Relaxed structures: P63/mmc C(0001) on Pna21 ZnSiN2(100)

12 cells of C(0001) on 2 of ZnSiN2(100), with [11-20] along [001]; the film is strained by +2.2% and −2.1% in the plane and +0.2% along its normal. The learned potential PET-MAD placed the film on the substrate, for up to three pairs of terminations. DFT then relaxed up to 6 Å on each side of the interface, with the rest of the substrate held and the rest of the film rigid, and the same atoms of each slab alone.

The interface (C96N56Si28Zn28), relaxed in r2SCAN+rVV10:
208
Lattice="5.0186 0 0 0 12.4886 0 0 0 43.2" pbc="T T F"
N 0.488 5.348 6.509
N 0.488 11.592 6.509
Zn 2.351 5.465 6.744
Zn 2.351 11.71 6.744
N 0.771 2.506 6.819
N 0.771 8.75 6.819
Si 2.385 2.41 7.068
Si 2.385 8.655 7.068
Zn 5.017 0.754 7.337
N 3.296 3.793 7.287
Zn 5.017 6.998 7.337
N 3.296 10.037 7.287
Si 0.037 3.984 7.362
Si 0.037 10.228 7.362
N 3.017 0.945 7.629
N 3.017 7.189 7.629
N 0.461 4.049 9.113
N 0.461 10.294 9.113
Si 2.495 0.766 9.329
Zn 2.489 3.928 9.312
Si 2.495 7.011 9.329
Zn 2.489 10.172 9.312
N 0.776 0.621 9.394
N 0.776 6.866 9.394
Si 0.016 5.458 10.04
N 3.289 5.623 9.966
Si 0.016 11.703 10.04
N 3.289 11.867 9.966
Zn 0.011 2.342 10.091
Zn 0.011 8.586 10.091
N 2.993 2.179 10.227
N 2.993 8.423 10.227
N 0.476 5.296 11.722
N 0.476 11.54 11.722
Zn 2.51 5.467 11.849
Zn 2.51 11.712 11.849
Si 2.506 2.341 11.905
Si 2.506 8.585 11.905
N 0.771 2.505 11.994
N 0.771 8.749 11.994
N 3.28 3.739 12.576
N 3.28 9.984 12.576
Zn 0 0.777 12.722
Si 5.015 3.903 12.665
Zn 0 7.021 12.722
Si 5.015 10.148 12.665
N 2.985 0.948 12.849
N 2.985 7.193 12.849
N 0.476 4.071 14.336
N 0.476 10.315 14.336
Si 2.506 0.781 14.52
Zn 2.51 3.899 14.463
Si 2.506 7.025 14.52
Zn 2.51 10.143 14.463
N 0.771 0.617 14.608
N 0.771 6.862 14.608
N 3.28 5.627 15.191
N 3.28 11.871 15.191
Zn 0 2.345 15.336
Si 5.015 5.463 15.28
Zn 0 8.589 15.336
Si 5.015 11.707 15.28
N 2.985 2.174 15.463
N 2.985 8.418 15.463
N 0.476 5.296 16.951
N 0.476 11.54 16.951
Si 2.506 2.341 17.134
Zn 2.51 5.467 17.078
Si 2.506 8.585 17.134
Zn 2.51 11.712 17.078
N 0.771 2.505 17.223
N 0.771 8.749 17.223
N 3.28 3.739 17.805
N 3.28 9.984 17.805
Si 5.015 3.903 17.894
Si 5.015 10.148 17.894
Zn 0 0.777 17.951
Zn 0 7.021 17.951
N 2.985 0.948 18.078
N 2.985 7.193 18.078
N 0.478 4.06 19.574
N 0.48 10.304 19.573
Zn 2.515 3.902 19.711
Zn 2.515 10.145 19.711
N 0.779 0.618 19.84
Si 2.523 0.785 19.762
N 0.778 6.863 19.841
Si 2.522 7.028 19.762
N 3.287 5.621 20.408
N 3.288 11.865 20.404
Zn 4.996 2.314 20.5
Si 5.005 5.471 20.481
Zn 4.993 8.558 20.503
Si 5.006 11.714 20.478
N 2.973 2.197 20.683
N 2.969 8.439 20.685
N 0.511 5.291 22.179
N 0.51 11.529 22.177
Si 2.563 2.254 22.439
Si 2.553 8.494 22.439
N 0.808 2.448 22.525
Zn 2.52 5.469 22.451
N 0.797 8.687 22.524
Zn 2.519 11.714 22.452
Si 4.917 3.828 22.77
Si 4.909 10.07 22.77
N 3.299 3.727 22.992
N 3.29 9.968 22.989
Zn 4.899 0.766 23.081
Zn 4.886 7.008 23.098
N 3.02 0.879 23.268
N 3.006 7.123 23.275
C 0.978 1.19 26.188
C 3.488 1.187 26.211
C 2.235 1.871 26.203
C 4.74 1.873 26.203
C 2.231 3.267 26.203
C 4.738 3.27 26.196
C 0.976 3.953 26.186
C 3.484 3.953 26.205
C 3.48 5.348 26.201
C 0.971 5.351 26.191
C 2.227 6.034 26.214
C 4.734 6.036 26.192
C 2.231 7.43 26.223
C 4.741 7.434 26.211
C 0.979 8.117 26.212
C 3.485 8.116 26.224
C 0.979 9.515 26.192
C 3.488 9.511 26.21
C 2.235 10.198 26.193
C 4.741 10.198 26.188
C 2.234 11.596 26.183
C 4.74 11.596 26.182
C 0.978 12.281 26.173
C 3.486 12.28 26.2
C 2.237 0.607 29.572
C 4.746 0.61 29.571
C 0.983 1.292 29.572
C 3.49 1.293 29.573
C 0.979 2.689 29.578
C 3.491 2.688 29.577
C 2.235 3.369 29.581
C 4.744 3.373 29.58
C 2.234 4.764 29.585
C 4.743 4.769 29.585
C 0.981 5.449 29.586
C 3.487 5.449 29.587
C 0.975 6.846 29.588
C 3.485 6.845 29.589
C 2.231 7.53 29.589
C 4.739 7.531 29.588
C 2.232 8.927 29.583
C 4.742 8.928 29.582
C 0.978 9.615 29.578
C 3.487 9.614 29.579
C 0.978 11.013 29.572
C 3.49 11.012 29.573
C 2.234 11.699 29.572
C 4.743 11.702 29.571
C 0.98 1.07 32.926
C 3.489 1.07 32.926
C 2.235 1.755 32.926
C 4.744 1.755 32.926
C 2.235 3.151 32.926
C 4.744 3.151 32.926
C 0.98 3.837 32.926
C 3.489 3.837 32.926
C 0.98 5.233 32.926
C 3.489 5.233 32.926
C 2.235 5.918 32.926
C 4.744 5.918 32.926
C 2.235 7.314 32.926
C 4.744 7.314 32.926
C 0.98 8 32.926
C 3.489 8 32.926
C 0.98 9.396 32.926
C 3.489 9.396 32.926
C 2.235 10.081 32.926
C 4.744 10.081 32.926
C 2.235 11.477 32.926
C 4.744 11.477 32.926
C 0.98 12.163 32.926
C 3.489 12.163 32.926
C 2.219 0.462 36.448
C 4.728 0.462 36.448
C 0.964 1.148 36.448
C 3.473 1.148 36.448
C 0.964 2.544 36.448
C 3.473 2.544 36.448
C 2.219 3.229 36.448
C 4.728 3.229 36.448
C 2.219 4.625 36.448
C 4.728 4.625 36.448
C 0.964 5.311 36.448
C 3.473 5.311 36.448
C 0.964 6.706 36.448
C 3.473 6.706 36.448
C 2.219 7.392 36.448
C 4.728 7.392 36.448
C 2.219 8.788 36.448
C 4.728 8.788 36.448
C 0.964 9.473 36.448
C 3.473 9.473 36.448
C 0.964 10.869 36.448
C 3.473 10.869 36.448
C 2.219 11.555 36.448
C 4.728 11.555 36.448

The strained slab of P63/mmc C(0001) alone (C96), relaxed in r2SCAN+rVV10:
96
Lattice="5.0186 0 0 0 12.4886 0 0 0 24" pbc="T T F"
C 0.947 0.814 7.01
C 3.453 0.816 7.01
C 2.2 1.502 7.01
C 4.71 1.497 7.01
C 2.201 2.898 7.01
C 4.711 2.893 7.01
C 0.945 3.582 7.01
C 3.458 3.58 7.01
C 0.949 4.979 7.01
C 3.455 4.976 7.01
C 2.203 5.665 7.01
C 4.711 5.66 7.01
C 2.2 7.061 7.01
C 4.711 7.057 7.01
C 0.945 7.745 7.01
C 3.457 7.743 7.01
C 0.948 9.142 7.01
C 3.459 9.139 7.01
C 2.204 9.824 7.01
C 4.712 9.826 7.01
C 2.205 11.22 7.01
C 4.713 11.223 7.01
C 0.95 11.906 7.009
C 3.458 11.908 7.01
C 2.212 0.304 10.373
C 4.722 0.296 10.373
C 0.955 0.986 10.373
C 3.469 0.985 10.373
C 0.96 2.382 10.373
C 3.471 2.381 10.373
C 2.216 3.065 10.373
C 4.724 3.069 10.373
C 2.217 4.461 10.373
C 4.724 4.466 10.373
C 0.963 5.146 10.373
C 3.469 5.15 10.373
C 0.961 6.542 10.373
C 3.47 6.546 10.373
C 2.214 7.229 10.373
C 4.726 7.229 10.373
C 2.215 8.626 10.373
C 4.722 8.625 10.373
C 0.959 9.31 10.373
C 3.469 9.314 10.373
C 0.959 10.706 10.373
C 3.464 10.71 10.373
C 2.211 11.396 10.373
C 4.722 11.388 10.373
C 0.99 0.856 13.736
C 3.499 0.856 13.736
C 2.244 1.542 13.736
C 4.753 1.542 13.736
C 2.244 2.937 13.736
C 4.753 2.937 13.736
C 0.989 3.623 13.736
C 3.499 3.623 13.736
C 0.99 5.019 13.736
C 3.499 5.019 13.736
C 2.244 5.705 13.736
C 4.753 5.705 13.736
C 2.244 7.1 13.736
C 4.753 7.1 13.736
C 0.989 7.786 13.736
C 3.499 7.786 13.736
C 0.99 9.182 13.736
C 3.499 9.182 13.736
C 2.244 9.867 13.736
C 4.753 9.867 13.736
C 2.244 11.263 13.736
C 4.753 11.263 13.736
C 0.989 11.949 13.736
C 3.499 11.949 13.736
C 2.228 0.248 17.258
C 4.737 0.248 17.258
C 0.973 0.934 17.258
C 3.483 0.934 17.258
C 0.973 2.33 17.258
C 3.483 2.33 17.258
C 2.228 3.015 17.258
C 4.737 3.015 17.258
C 2.228 4.411 17.258
C 4.737 4.411 17.258
C 0.973 5.097 17.258
C 3.483 5.097 17.258
C 0.973 6.493 17.258
C 3.483 6.493 17.258
C 2.228 7.178 17.258
C 4.737 7.178 17.258
C 2.228 8.574 17.258
C 4.737 8.574 17.258
C 0.973 9.26 17.258
C 3.483 9.26 17.258
C 0.973 10.656 17.258
C 3.483 10.656 17.258
C 2.228 11.341 17.258
C 4.737 11.341 17.258
